Relaxed surfaces of CdZn4S5 (P3m1)

Miller indices refer to the conventional cell with roughly a = 3.9 Å, c = 32.3 Å. A slab's termination, or an adsorbate's site, needn't be the most stable one. Unless it was free, the lattice is the bulk crystal's, which may come from another functional.

A (11-20) slab (12 Cd, 60 S and 48 Zn atoms), relaxed in r2SCAN+rVV10:
120
Lattice="6.6609 0 0 0 31.8689 0 0 0 23.9942" pbc="T T F"
S 2.383 5.449 6.66
S 2.417 30.678 6.662
S 6.58 2.436 7.057
S 6.557 9.071 7.098
S 6.616 27.669 7.142
S 2.263 12.145 7.167
S 6.579 15.241 7.177
S 2.271 18.35 7.18
S 6.596 21.47 7.18
S 2.297 24.568 7.162
Cd 0.407 0.052 7.283
Cd 0.369 6.68 7.3
Zn 1.882 3.439 7.537
Zn 1.926 28.675 7.566
Zn 1.84 10.019 7.711
Zn 0.316 13.11 7.732
Zn 1.86 16.221 7.736
Zn 0.334 19.339 7.736
Zn 1.881 22.445 7.731
Zn 0.358 25.549 7.72
Cd 3.322 6.401 8.783
Cd 3.336 31.706 8.763
Zn 5.536 3.096 9.009
S 5.621 5.446 8.952
S 5.638 30.76 8.967
S 3.281 2.388 9.059
S 3.29 8.942 9.131
Zn 5.518 9.712 9.059
Zn 3.308 12.855 9.092
Zn 5.54 15.974 9.096
Zn 3.316 19.089 9.095
Zn 5.554 22.216 9.094
Zn 3.331 25.342 9.069
S 3.334 27.695 9.119
Zn 5.57 28.422 9.051
S 5.519 12.07 9.17
S 3.324 15.202 9.182
S 5.531 18.321 9.183
S 3.34 21.437 9.184
S 5.546 24.564 9.18
S 2.272 5.449 10.891
S 2.288 30.777 10.89
S 6.609 2.413 11.014
Zn 2.194 3.123 11.035
Cd 6.618 6.417 11.047
S 6.621 8.955 11.013
S 2.193 12.056 11.023
S 6.655 15.181 11.029
S 2.197 18.313 11.031
S 0.011 21.445 11.032
S 2.217 24.576 11.02
S 6.659 27.701 11.031
Zn 2.188 9.709 11.078
Zn 6.637 12.836 11.091
Zn 2.205 15.972 11.097
Zn 6.649 19.104 11.096
Zn 2.223 22.234 11.091
Zn 0 25.358 11.094
Zn 2.228 28.454 11.054
Cd 6.638 31.749 11.052
Cd 3.287 6.417 12.947
Zn 5.518 9.709 12.916
Zn 3.307 12.836 12.903
Zn 5.536 15.972 12.897
Zn 3.318 19.104 12.899
Zn 5.553 22.234 12.903
Zn 3.33 25.358 12.9
Zn 5.558 28.454 12.941
Cd 3.307 31.749 12.943
S 3.279 2.413 12.98
Zn 5.525 3.123 12.959
S 3.29 8.955 12.981
S 5.523 12.056 12.972
S 3.324 15.181 12.966
S 5.528 18.313 12.963
S 3.341 21.445 12.962
S 5.547 24.576 12.974
S 3.329 27.701 12.963
S 5.602 5.449 13.103
S 5.619 30.777 13.104
S 2.188 12.07 14.824
S 6.655 15.202 14.813
S 2.201 18.321 14.812
S 0.01 21.437 14.81
S 2.216 24.564 14.814
S 6.612 2.388 14.935
S 6.62 8.942 14.863
Zn 2.187 9.712 14.935
Zn 6.639 12.855 14.903
Zn 2.209 15.974 14.898
Zn 6.646 19.089 14.899
Zn 2.223 22.216 14.9
Zn 0.001 25.342 14.925
S 0.003 27.695 14.875
Zn 2.24 28.422 14.944
Zn 2.206 3.096 14.985
S 2.291 5.446 15.043
S 2.307 30.76 15.028
Cd 6.653 6.401 15.211
Cd 0.006 31.706 15.231
Zn 5.171 10.019 16.284
Zn 3.646 13.11 16.262
Zn 5.19 16.221 16.259
Zn 3.664 19.339 16.259
Zn 5.211 22.445 16.263
Zn 3.689 25.549 16.274
Zn 5.256 28.675 16.428
Zn 5.213 3.439 16.457
Cd 3.738 0.052 16.712
Cd 3.699 6.68 16.694
S 5.594 12.145 16.828
S 3.249 15.241 16.817
S 5.601 18.35 16.814
S 3.266 21.47 16.815
S 5.627 24.568 16.832
S 3.249 2.436 16.937
S 3.226 9.071 16.896
S 3.285 27.669 16.852
S 5.714 5.449 17.334
S 5.747 30.678 17.332

A (10-10) slab (8 Cd, 40 S and 32 Zn atoms), relaxed in r2SCAN+rVV10 with the first 40 atoms held:
80
Lattice="3.8457 0 0 0 31.8689 0 0 0 25.4815" pbc="T T F"
S 1.923 2.431 10.52
Cd 1.923 6.592 10.52
S 1.923 9.107 10.52
Zn 1.923 12.954 10.52
S 1.923 15.28 10.52
Zn 1.923 19.127 10.52
S 1.923 21.453 10.52
Zn 1.923 25.299 10.52
S 1.923 27.625 10.52
Cd 1.923 31.785 10.52
Zn 0 3.185 11.631
S 0 5.499 11.631
Zn 0 9.869 11.631
S 0 12.195 11.631
Zn 0 16.04 11.631
S 0 18.366 11.631
Zn 0 22.213 11.631
S 0 24.539 11.631
Zn 0 28.377 11.631
S 0 30.691 11.631
S 0 2.431 13.851
Cd 0 6.592 13.851
S 0 9.107 13.851
Zn 0 12.954 13.851
S 0 15.28 13.851
Zn 0 19.127 13.851
S 0 21.453 13.851
Zn 0 25.299 13.851
S 0 27.625 13.851
Cd 0 31.785 13.851
Zn 1.923 3.185 14.961
S 1.923 5.499 14.961
Zn 1.923 9.869 14.961
S 1.923 12.195 14.961
Zn 1.923 16.04 14.961
S 1.923 18.366 14.961
Zn 1.923 22.213 14.961
S 1.923 24.539 14.961
Zn 1.923 28.377 14.961
S 1.923 30.691 14.961
S 0 2.621 7.086
S 0 9.283 7.075
S 0 15.382 7.122
S 0 21.559 7.125
S 0 27.745 7.135
Cd 0 0.26 7.493
Cd 0 6.919 7.475
Zn 0 13.279 7.749
Zn 0 19.456 7.75
Zn 0 25.644 7.76
Zn 1.923 3.175 8.238
S 1.923 5.563 8.168
Zn 1.923 9.801 8.241
S 1.923 30.757 8.16
S 1.923 12.184 8.318
Zn 1.923 15.98 8.252
S 1.923 18.356 8.312
Zn 1.923 22.16 8.255
S 1.923 24.535 8.31
Zn 1.923 28.378 8.25
S 1.923 8.95 17.14
S 1.923 2.363 17.163
Zn 1.923 12.849 17.239
S 1.923 15.234 17.17
Zn 1.923 19.07 17.229
S 1.923 21.45 17.175
Zn 1.923 25.294 17.221
S 1.923 27.683 17.19
Cd 1.923 6.32 17.386
Cd 1.923 31.6 17.362
Zn 0 10.077 17.7
Zn 0 16.343 17.729
Zn 0 22.567 17.722
Zn 0 3.47 17.814
Zn 0 28.783 17.827
S 0 12.186 18.33
S 0 18.45 18.347
S 0 24.673 18.34
S 0 5.479 18.724
S 0 30.794 18.725

A (11-21) slab (12 Cd, 60 S and 48 Zn atoms), relaxed in r2SCAN+rVV10 with the first 44 atoms held:
120
Lattice="6.6609 0 0 3.3305 31.9268 0 0 0 25.7446" pbc="T T F"
S 2.22 5.257 10.811
Cd 6.661 6.348 10.877
S 6.661 8.859 11.029
Zn 2.22 9.619 11.075
S 2.22 11.941 11.215
Zn 6.661 12.699 11.26
S 6.661 15.021 11.4
Zn 2.22 15.78 11.446
S 2.22 18.101 11.586
Zn 6.661 18.86 11.632
S 6.661 21.182 11.772
Zn 8.881 21.941 11.818
S 8.881 24.262 11.958
Zn 6.661 25.022 12.004
S 6.661 27.344 12.144
Zn 8.881 28.094 12.189
S 8.881 30.404 12.329
Cd 6.661 31.495 12.394
S 3.33 2.079 12.546
Zn 5.551 2.831 12.591
S 5.551 5.142 12.731
Cd 3.33 6.233 12.797
S 3.33 8.743 12.948
Zn 5.551 9.503 12.994
S 5.551 11.825 13.134
Zn 3.33 12.583 13.18
S 3.33 14.905 13.32
Zn 5.551 15.664 13.366
S 5.551 17.986 13.506
Zn 3.33 18.744 13.551
S 3.33 21.066 13.692
Zn 5.551 21.825 13.737
S 5.551 24.147 13.877
Zn 3.33 24.906 13.923
S 3.33 27.228 14.063
Zn 5.551 27.978 14.109
S 5.551 30.288 14.248
Cd 3.33 31.38 14.314
S 6.661 1.963 14.465
Zn 2.22 2.716 14.511
S 2.22 5.026 14.65
Cd 6.661 6.117 14.716
S 6.661 8.627 14.867
Zn 2.22 9.387 14.913
S 6.655 8.789 7.219
S 2.293 12.143 7.347
S 6.593 15.256 7.523
Zn 1.738 9.98 7.686
S 2.292 18.351 7.711
Zn 7.014 13.084 7.939
S 6.593 21.448 7.901
Zn 1.876 16.184 8.124
S 8.956 24.541 8.09
S 9.055 30.692 8.069
Zn 7.008 19.284 8.311
S 6.604 27.633 8.27
Zn 8.539 22.38 8.501
S 3.251 2.378 8.651
S 5.724 5.425 8.667
Zn 7.013 25.478 8.688
Cd 7.033 31.911 8.703
Zn 8.565 28.616 8.768
Zn 5.62 9.651 8.969
Cd 3.6 6.54 9.112
S 3.348 8.989 9.146
Zn 5.202 3.353 9.245
S 5.553 12.01 9.342
Zn 3.339 12.747 9.287
S 3.34 15.105 9.521
Zn 5.557 15.852 9.483
S 5.542 18.2 9.702
Zn 3.323 18.946 9.677
S 3.343 21.289 9.888
Zn 5.56 22.045 9.867
S 5.536 24.388 10.07
Zn 3.319 25.163 10.055
S 3.334 27.516 10.23
Zn 5.574 28.253 10.233
S 5.613 30.593 10.295
Cd 9.947 31.511 10.272
S 6.626 2.133 10.643
Zn 2.188 2.927 10.616
S 2.197 11.708 15.032
Zn 6.624 12.437 15.123
S 6.668 14.779 15.22
Zn 2.234 15.523 15.304
S 2.208 17.869 15.399
Zn 6.645 18.609 15.492
S 6.676 20.957 15.583
Zn 8.896 21.704 15.677
S 8.864 24.058 15.777
Zn 6.643 24.819 15.865
S 6.673 27.192 16.006
Zn 8.931 27.883 16.067
S 3.379 1.703 16.328
Zn 5.135 9.491 16.348
S 8.972 30.24 16.331
Zn 5.559 2.542 16.406
Cd 6.609 31.021 16.407
Zn 3.663 12.616 16.54
S 5.423 4.905 16.632
Zn 5.203 15.703 16.717
Cd 3.15 6.067 16.792
S 3.176 8.536 16.87
Zn 3.673 18.791 16.899
S 5.593 11.579 17.011
Zn 5.213 21.879 17.082
S 3.255 14.707 17.209
Zn 3.68 24.965 17.274
S 5.62 17.795 17.39
S 3.264 20.888 17.572
Zn 5.246 28.081 17.596
S 5.629 23.975 17.757
Zn 2.172 2.668 17.943
S 3.281 27.059 17.968
Cd 3.7 31.342 18.057
S 6.709 1.879 18.357
Cd 6.888 4.814 18.491
S 5.728 30.077 18.564
S 2.554 4.681 18.945

A (11-21) slab (12 Cd, 60 S and 48 Zn atoms), relaxed in r2SCAN+rVV10 with the first 44 atoms held:
120
Lattice="6.6609 0 0 3.3305 31.9268 0 0 0 25.756" pbc="T T F"
S 6.661 8.859 10.843
Zn 2.22 9.619 10.889
S 2.22 11.941 11.029
Zn 6.661 12.699 11.074
S 6.661 15.021 11.215
Zn 2.22 15.78 11.26
S 2.22 18.101 11.4
Zn 6.661 18.86 11.446
S 6.661 21.182 11.586
Zn 8.881 21.941 11.632
S 8.881 24.262 11.772
Zn 6.661 25.022 11.818
S 6.661 27.344 11.958
Zn 8.881 28.094 12.003
S 8.881 30.404 12.143
Cd 6.661 31.495 12.209
S 3.33 2.079 12.36
Zn 5.551 2.831 12.405
S 5.551 5.142 12.545
Cd 3.33 6.233 12.611
S 3.33 8.743 12.762
Zn 5.551 9.503 12.808
S 5.551 11.825 12.948
Zn 3.33 12.583 12.994
S 3.33 14.905 13.134
Zn 5.551 15.664 13.18
S 5.551 17.986 13.32
Zn 3.33 18.744 13.366
S 3.33 21.066 13.506
Zn 5.551 21.825 13.551
S 5.551 24.147 13.691
Zn 3.33 24.906 13.737
S 3.33 27.228 13.877
Zn 5.551 27.978 13.923
S 5.551 30.288 14.062
Cd 3.33 31.38 14.128
S 6.661 1.963 14.279
Zn 2.22 2.716 14.325
S 2.22 5.026 14.464
Cd 6.661 6.117 14.53
S 6.661 8.627 14.681
Zn 2.22 9.387 14.727
S 2.22 11.709 14.867
Zn 6.661 12.467 14.913
S 2.239 11.98 7.156
S 6.56 15.263 7.344
S 2.284 18.354 7.521
Zn 7.13 13.104 7.656
S 6.589 21.45 7.715
Zn 1.851 16.185 7.933
S 8.955 24.542 7.904
S 9.062 30.693 7.878
Zn 7.002 19.283 8.125
S 6.607 27.638 8.082
S 5.742 5.388 8.323
Zn 8.536 22.38 8.316
S 3.263 2.372 8.446
Zn 7.012 25.48 8.502
Cd 7.031 31.894 8.51
Zn 8.572 28.613 8.578
S 3.245 8.955 8.906
Zn 5.232 3.317 9.006
Cd 3.706 6.574 8.973
Zn 3.231 12.767 8.96
S 5.514 12.116 9.143
S 3.316 15.117 9.339
Zn 5.533 15.846 9.298
Zn 5.198 9.919 9.402
S 5.539 18.2 9.521
Zn 3.32 18.942 9.483
S 3.34 21.289 9.702
Zn 5.557 22.044 9.681
S 5.536 24.39 9.883
Zn 3.318 25.161 9.87
S 3.337 27.518 10.042
Zn 5.578 28.25 10.049
S 5.611 30.597 10.105
Cd 9.941 31.503 10.092
S 6.634 2.15 10.443
Zn 2.21 2.918 10.423
S 2.257 5.262 10.547
Cd 6.637 6.3 10.492
S 6.681 14.789 15.036
Zn 2.249 15.536 15.115
S 2.212 17.871 15.221
Zn 6.647 18.616 15.301
S 6.676 20.958 15.399
Zn 8.897 21.708 15.49
S 8.866 24.056 15.591
Zn 6.645 24.817 15.678
S 6.673 27.178 15.806
Zn 8.917 27.9 15.873
S 8.937 30.245 16.119
S 3.299 1.819 16.23
Cd 6.598 31.121 16.221
Zn 5.569 2.488 16.299
Zn 3.723 12.622 16.339
S 5.613 4.862 16.487
S 3.426 8.353 16.498
Zn 5.216 15.713 16.537
Cd 3.282 5.691 16.62
Zn 5.587 9.394 16.639
Zn 3.679 18.798 16.717
S 5.665 11.636 16.862
Zn 5.212 21.885 16.897
S 3.274 14.696 17.016
Zn 3.681 24.977 17.084
S 5.627 17.8 17.208
S 3.264 20.889 17.388
Zn 5.253 28.083 17.388
S 5.627 23.978 17.57
Zn 1.899 2.757 17.807
Zn 1.751 8.62 17.808
S 3.281 27.07 17.766
Cd 3.696 31.303 17.862
S 6.587 1.768 18.244
Cd 6.882 5.889 18.314
S 5.742 30.067 18.345
S 6.477 8.366 18.649
S 2.357 4.775 18.765

A (11-22) slab (12 Cd, 60 S and 48 Zn atoms), relaxed in r2SCAN+rVV10 with the first 51 atoms held:
120
Lattice="6.6609 0 0 0 32.1001 0 0 0 27.4416" pbc="T T F"
S 2.22 11.646 11.378
Zn 5.551 27.942 11.408
Zn 0 12.4 11.469
S 0 14.709 11.748
S 5.551 30.24 11.685
Zn 2.22 15.464 11.839
Cd 3.33 31.325 11.816
S 3.33 1.723 12.117
S 2.22 17.773 12.117
Zn 5.551 2.47 12.207
Zn 0 18.528 12.208
S 5.551 4.768 12.485
S 0 20.837 12.487
Cd 3.33 5.853 12.616
Zn 2.22 21.592 12.578
S 3.33 8.35 12.917
S 2.22 23.901 12.857
Zn 0 24.656 12.948
Zn 5.551 9.106 13.008
S 0 26.966 13.227
S 5.551 11.416 13.287
Zn 2.22 27.712 13.317
Zn 3.33 12.17 13.378
S 2.22 30.01 13.594
S 3.33 14.479 13.657
Zn 5.551 15.234 13.748
Cd 0 31.095 13.725
S 0 1.492 14.026
S 5.551 17.543 14.026
Zn 2.22 2.24 14.116
Zn 3.33 18.298 14.117
S 2.22 4.538 14.394
S 3.33 20.607 14.396
Cd 0 5.623 14.525
Zn 5.551 21.362 14.487
S 0 8.12 14.826
S 5.551 23.671 14.766
Zn 2.22 8.876 14.917
Zn 3.33 24.426 14.857
S 3.33 26.735 15.136
S 2.22 11.185 15.196
Zn 5.551 27.482 15.226
Zn 0 11.939 15.287
S 5.551 29.779 15.503
S 0 14.249 15.566
Cd 3.33 30.865 15.634
Zn 2.22 15.003 15.657
S 3.33 1.262 15.935
S 2.22 17.313 15.935
Zn 5.551 2.01 16.025
Zn 0 18.067 16.026
S 6.634 8.879 7.251
S 2.283 12.024 7.545
Zn 1.851 9.803 7.909
S 6.598 15.14 7.896
Zn 0.353 12.935 8.185
S 2.286 18.244 8.264
Zn 1.872 16.051 8.544
S 6.591 21.329 8.637
Zn 0.344 19.14 8.917
Zn 5.438 9.46 9.047
S 2.293 24.406 9.007
S 3.315 8.608 9.173
Zn 1.875 22.222 9.29
S 6.615 27.509 9.411
S 5.536 11.815 9.529
Zn 3.33 12.558 9.5
S 2.419 30.6 9.53
Zn 0.36 25.325 9.667
S 3.338 14.905 9.877
Zn 5.556 15.637 9.876
Zn 1.908 28.473 9.985
S 6.579 1.983 10.206
S 5.542 17.977 10.243
Cd 0.333 31.671 10.19
S 2.405 5.066 10.345
Zn 3.324 18.721 10.256
S 3.342 21.055 10.613
Zn 5.56 21.808 10.633
Zn 1.861 2.964 10.778
Cd 0.301 6.182 10.855
S 6.645 8.599 11.047
Zn 2.255 9.329 11.034
S 5.542 24.141 10.977
Zn 3.319 24.893 11.004
S 3.324 27.225 11.338
S 0.02 20.398 16.279
Zn 5.151 8.93 16.351
Zn 2.245 21.12 16.415
S 5.57 4.311 16.484
Cd 3.304 5.488 16.457
Zn 3.688 12.024 16.738
S 2.209 23.466 16.658
S 3.208 7.917 16.823
Zn 6.643 24.197 16.786
S 5.624 10.968 17.136
Zn 5.195 15.091 17.107
S 0.013 26.557 17.059
Zn 2.267 27.232 17.166
S 3.247 14.069 17.52
Zn 3.69 18.148 17.476
S 2.28 29.564 17.535
Cd 6.589 30.369 17.709
S 0.031 0.887 17.814
Zn 5.217 21.209 17.837
Zn 2.266 1.703 17.939
S 5.643 17.14 17.889
Zn 3.681 24.269 18.213
S 3.265 20.202 18.267
S 2.344 4.02 18.443
S 5.635 23.264 18.638
Cd 6.546 4.197 18.718
Zn 5.274 27.319 18.715
S 3.283 26.325 19.028
Cd 3.649 30.372 19.399
Zn 5.41 1.444 19.591
S 5.767 29.249 19.814
S 3.269 0.715 19.851
Cd 3.315 3.408 20.67
S 5.83 3.273 20.892

A (20-21) slab (14 Cd, 70 S and 56 Zn atoms), relaxed in r2SCAN+rVV10 with the first 55 atoms held:
140
Lattice="3.8457 0 0 1.9228 63.8247 0 0 0 26.9411" pbc="T T F"
Zn 3.846 2.948 11.316
S 3.846 5.26 11.436
Zn 1.923 25.091 11.361
S 1.923 27.414 11.482
Zn 3.846 9.623 11.664
Cd 1.923 31.568 11.699
S 3.846 11.946 11.786
S 1.923 34.079 11.831
Zn 3.846 15.787 11.986
Cd 1.923 38.235 12.048
S 3.846 18.11 12.108
S 1.923 40.746 12.179
Zn 3.846 21.951 12.308
S 3.846 24.273 12.43
Zn 1.923 44.588 12.38
S 1.923 46.911 12.501
Zn 3.846 28.107 12.63
Zn 1.923 50.752 12.702
S 3.846 30.418 12.751
S 1.923 53.075 12.823
Zn 3.846 34.774 12.978
Zn 1.923 56.917 13.024
S 3.846 37.085 13.099
S 1.923 59.239 13.145
Zn 3.846 41.449 13.327
S 3.846 43.772 13.449
Cd 1.923 63.393 13.362
S 3.846 2.08 13.493
Zn 3.846 47.612 13.649
Cd 3.846 6.235 13.711
S 3.846 8.747 13.842
S 3.846 49.935 13.771
Zn 3.846 12.589 14.043
Zn 3.846 53.776 13.971
S 3.846 56.099 14.093
S 3.846 14.912 14.164
Zn 3.846 59.932 14.293
Zn 3.846 18.753 14.365
S 3.846 62.243 14.414
S 3.846 21.076 14.486
Zn 1.923 2.775 14.641
Zn 3.846 24.917 14.687
S 1.923 5.086 14.762
S 3.846 27.24 14.808
Zn 1.923 9.45 14.99
Cd 3.846 31.394 15.025
S 1.923 11.772 15.112
S 3.846 33.906 15.156
Zn 1.923 15.613 15.312
S 1.923 17.936 15.434
Cd 3.846 38.061 15.374
S 3.846 40.572 15.505
Zn 1.923 21.777 15.634
Zn 3.846 44.414 15.706
S 1.923 24.1 15.756
S 3.846 15.108 7.547
S 3.846 21.445 7.819
S 3.846 8.044 7.911
Zn 3.846 12.931 8.03
S 3.846 27.679 8.11
Zn 3.846 19.291 8.327
Zn 1.923 9.141 8.4
S 3.846 34.429 8.409
S 1.923 11.77 8.497
Zn 1.923 15.722 8.649
Zn 3.846 25.533 8.621
Cd 3.846 32.039 8.678
S 3.846 41.082 8.749
S 1.923 18.167 8.831
Zn 1.923 21.994 8.957
Cd 3.846 38.7 9.013
S 1.923 24.409 9.121
S 3.846 47.183 9.114
Zn 1.923 28.24 9.246
S 1.923 30.65 9.301
S 3.846 53.355 9.439
Zn 1.923 34.92 9.575
Zn 3.846 45.059 9.627
S 1.923 37.316 9.663
S 3.846 59.531 9.77
Zn 1.923 41.573 9.92
Zn 3.846 51.233 9.95
S 1.923 2.439 10.108
S 1.923 43.927 10.141
Cd 1.923 0.073 10.345
Cd 1.923 6.448 10.272
Zn 1.923 47.752 10.265
Zn 3.846 57.411 10.282
S 1.923 50.096 10.452
Zn 1.923 53.926 10.593
Zn 1.923 12.664 10.705
S 1.923 8.894 10.763
S 1.923 56.267 10.772
S 1.923 15.028 10.897
Zn 1.923 60.134 10.912
S 1.923 62.483 10.957
Zn 1.923 18.896 11.077
S 1.923 21.241 11.197
S 3.846 46.75 15.826
Zn 1.923 27.984 15.899
Zn 1.923 41.683 16.098
Zn 3.846 50.569 16.071
S 1.923 30.311 16.218
S 3.846 52.918 16.151
Zn 1.923 34.601 16.273
Zn 1.923 47.832 16.435
Zn 3.846 56.773 16.39
S 3.846 59.134 16.492
S 1.923 36.954 16.624
Zn 1.923 54.014 16.748
S 1.923 1.855 16.815
S 1.923 43.733 16.824
Cd 3.846 63.075 16.859
S 1.923 8.436 17.142
Cd 1.923 5.805 17.215
S 1.923 49.887 17.167
Zn 1.923 60.211 17.172
Zn 1.923 12.298 17.408
Zn 3.846 2.936 17.51
S 1.923 14.706 17.483
S 1.923 56.074 17.474
Zn 3.846 9.528 17.746
Zn 1.923 18.503 17.729
S 1.923 20.913 17.81
Zn 1.923 24.719 18.044
Zn 3.846 15.773 18.093
S 1.923 27.134 18.103
S 1.923 62.166 18.167
Zn 3.846 21.987 18.413
S 1.923 33.563 18.44
S 3.846 4.893 18.518
S 3.846 11.609 18.481
Cd 1.923 30.889 18.679
S 3.846 17.856 18.821
Zn 3.846 28.121 18.873
S 3.846 24.073 19.137
Cd 1.923 36.996 19.1
Zn 3.846 34.443 19.321
S 3.846 30.045 19.994
S 3.846 36.353 20.497

A (01-11) slab (8 Cd, 40 S and 32 Zn atoms), relaxed in r2SCAN+rVV10 with the first 33 atoms held:
80
Lattice="3.8457 0 0 -1.9228 32.0424 0 0 0 28.3932" pbc="T T F"
S 0 28.168 11.629
S 0 5.931 11.72
Zn 0 25.855 11.87
Zn 0 3.629 11.961
S 0 22.029 12.27
S 1.923 31.333 12.414
Zn 0 19.715 12.512
Zn 1.923 29.031 12.655
S 0 15.89 12.912
S 1.923 25.213 13.054
Zn 0 13.576 13.154
Zn 1.923 22.9 13.295
S 0 9.75 13.553
S 1.923 19.075 13.695
Cd 0 7.249 13.815
Zn 1.923 16.761 13.937
S 0 3.11 14.247
S 1.923 12.936 14.337
Cd 0 0.609 14.509
Zn 1.923 10.623 14.578
S 1.923 28.514 14.941
S 1.923 6.277 15.033
Zn 1.923 26.201 15.183
Zn 1.923 3.975 15.273
S 1.923 22.375 15.583
S 0 31.679 15.727
Zn 1.923 20.061 15.824
Zn 0 29.377 15.967
S 1.923 16.236 16.224
S 0 25.56 16.366
Zn 1.923 13.922 16.466
Zn 0 23.246 16.608
S 1.923 10.096 16.866
Cd 0 5.169 6.863
S 0 2.607 7.529
Cd 0 0.227 8.06
S 1.923 27.91 8.231
S 1.923 5.698 8.266
Zn 1.923 3.349 8.748
S 0 30.999 8.836
S 1.923 21.773 8.878
Zn 1.923 25.872 9.082
Zn 0 28.587 9.304
S 1.923 15.612 9.529
Zn 1.923 19.738 9.724
S 0 24.854 9.749
Zn 0 22.459 9.953
S 1.923 9.472 10.141
Zn 1.923 13.578 10.376
S 0 18.711 10.391
Cd 1.923 7.094 10.587
Zn 0 16.321 10.594
S 1.923 2.702 10.94
S 0 12.542 11.037
Cd 1.923 0.15 11.114
Zn 0 10.143 11.234
S 0 19.432 16.973
Zn 0 17.105 17.191
Cd 1.923 7.584 17.355
S 1.923 3.395 17.534
S 0 13.272 17.586
Zn 0 10.933 17.918
Cd 1.923 0.831 18.031
Zn 0 4.612 18.011
S 0 28.913 18.246
Zn 0 26.537 18.544
S 0 6.688 18.694
Zn 1.923 30.077 18.765
S 0 22.714 18.881
Zn 0 20.33 19.174
Zn 1.923 23.872 19.317
S 0 0.126 19.446
S 0 16.545 19.471
S 1.923 26.037 19.712
Zn 0 14.146 19.784
Zn 1.923 17.681 19.932
S 0 10.314 20.125
S 1.923 19.849 20.342
Zn 1.923 11.474 20.512
S 1.923 13.664 20.947

A (10-11) slab (8 Cd, 40 S and 32 Zn atoms), relaxed in r2SCAN+rVV10 with the first 34 atoms held:
80
Lattice="3.8457 0 0 1.9228 32.0424 0 0 0 28.3588" pbc="T T F"
Zn 1.923 18.677 11.544
Zn 3.846 9.354 11.686
S 1.923 20.99 11.786
S 3.846 11.667 11.927
Zn 1.923 24.816 12.185
Zn 3.846 15.492 12.327
S 1.923 27.129 12.427
S 3.846 17.805 12.569
Cd 1.923 31.266 12.86
Zn 3.846 21.631 12.969
S 3.846 1.726 13.121
S 3.846 23.944 13.211
Cd 3.846 5.864 13.553
Zn 3.846 27.762 13.609
S 3.846 8.365 13.815
S 3.846 30.064 13.85
Zn 3.846 12.192 14.215
Zn 1.923 2.36 14.303
S 1.923 4.662 14.544
S 3.846 14.505 14.456
Zn 3.846 18.331 14.856
Zn 1.923 9.007 14.998
S 3.846 20.644 15.098
S 1.923 11.321 15.24
Zn 3.846 24.47 15.498
Zn 1.923 15.146 15.64
S 3.846 26.783 15.74
S 1.923 17.459 15.881
Cd 3.846 30.92 16.172
Zn 1.923 21.285 16.281
S 1.923 1.379 16.433
S 1.923 23.598 16.523
Cd 1.923 5.518 16.866
Zn 1.923 27.416 16.922
S 3.846 7.87 7.898
S 3.846 15.015 7.868
Zn 3.846 12.82 8.221
S 3.846 21.352 8.434
Zn 1.923 9.038 8.464
S 1.923 11.627 8.628
Zn 3.846 19.183 8.833
Zn 1.923 15.602 8.993
S 3.846 27.58 9.084
S 1.923 18.021 9.279
Zn 3.846 25.422 9.476
Zn 1.923 21.883 9.587
S 1.923 2.297 9.747
Cd 1.923 6.373 9.789
S 1.923 24.254 9.91
Cd 3.846 31.961 9.899
Zn 1.923 28.13 10.237
S 1.923 30.499 10.417
S 1.923 8.688 10.81
Zn 3.846 2.884 10.89
Zn 1.923 12.435 10.882
S 3.846 5.2 11.065
S 1.923 14.778 11.202
S 1.923 7.998 17.19
S 1.923 29.747 17.309
Zn 1.923 11.815 17.54
Zn 3.846 2.016 17.564
Zn 3.846 9.084 17.795
S 1.923 14.166 17.774
S 3.846 4.336 18.068
Zn 1.923 17.936 18.198
Zn 3.846 15.208 18.433
S 1.923 20.31 18.409
S 3.846 11.095 18.631
Zn 1.923 24.095 18.843
Zn 3.846 21.353 19.069
S 1.923 26.485 19.074
S 3.846 17.233 19.273
S 3.846 0.859 19.696
Cd 1.923 30.229 19.78
S 3.846 23.386 19.907
Zn 3.846 27.46 19.872
Cd 3.846 4.197 20.517
Zn 1.923 1.682 20.619
S 3.846 29.327 21.07
S 1.923 3.53 21.897

A (01-15) slab (8 Cd, 40 S and 32 Zn atoms), relaxed in r2SCAN+rVV10 with the first 30 atoms held:
80
Lattice="3.8457 0 0 -1.9228 35.9573 0 0 0 25.9374" pbc="T T F"
S 1.923 14.407 11.483
S 0 6.93 11.632
S 0 21.419 11.576
S 1.923 28.432 11.67
S 0 35.428 11.772
S 0 11.156 11.929
S 1.923 18.17 12.022
S 1.923 3.697 12.069
S 0 25.183 12.115
S 1.923 32.196 12.208
Zn 1.923 12.345 12.56
Zn 0 4.879 12.704
Zn 0 19.358 12.654
Zn 1.923 26.371 12.747
Zn 0 33.377 12.844
Cd 0 8.927 13.094
Zn 1.923 16.108 13.099
Cd 1.923 1.468 13.234
Zn 0 23.121 13.192
Zn 1.923 30.135 13.285
S 0 15.949 14.435
S 1.923 22.962 14.528
S 1.923 8.473 14.584
S 0 29.975 14.621
S 0 1.013 14.724
S 1.923 12.699 14.881
S 0 5.239 15.021
S 0 19.712 14.974
S 1.923 26.725 15.067
S 0 33.739 15.16
Cd 0 3.724 7.161
Cd 0 32.536 7.576
S 1.923 5.033 8.225
S 0 12.893 8.349
S 1.923 20.012 8.435
S 0 27.025 8.547
S 1.923 33.765 8.466
Zn 1.923 11.726 8.556
Zn 0 18.882 8.63
Zn 1.923 25.928 8.695
S 1.923 9.452 8.907
S 0 16.586 8.91
S 1.923 23.616 8.992
S 0 1.994 9.128
S 0 30.633 9.245
Zn 1.923 3.149 9.815
Zn 1.923 31.78 9.995
Cd 1.923 6.63 10.079
Zn 0 9.92 10.05
Zn 1.923 17.08 10.072
Zn 0 24.259 10.095
Zn 0 14.28 10.172
Cd 1.923 35.673 10.217
Zn 1.923 21.426 10.271
Zn 0 28.553 10.364
Zn 0 13.862 15.575
Zn 1.923 6.372 15.727
Zn 1.923 20.875 15.662
Zn 0 27.895 15.738
Zn 1.923 34.876 15.852
Zn 0 17.663 16.193
Cd 1.923 10.478 16.296
Zn 1.923 24.685 16.27
Zn 0 31.685 16.342
Cd 0 3.014 16.397
S 1.923 17.476 17.401
S 0 24.518 17.495
S 1.923 31.533 17.587
S 0 10.253 17.841
S 0 14.059 17.836
Zn 1.923 15.278 17.778
Zn 0 8.019 17.933
S 1.923 21.118 17.926
Zn 0 22.323 17.873
S 1.923 2.822 17.969
S 1.923 6.782 17.959
S 0 28.135 18.012
Zn 1.923 29.339 17.961
Zn 1.923 0.59 18.063
S 1.923 35.318 18.092
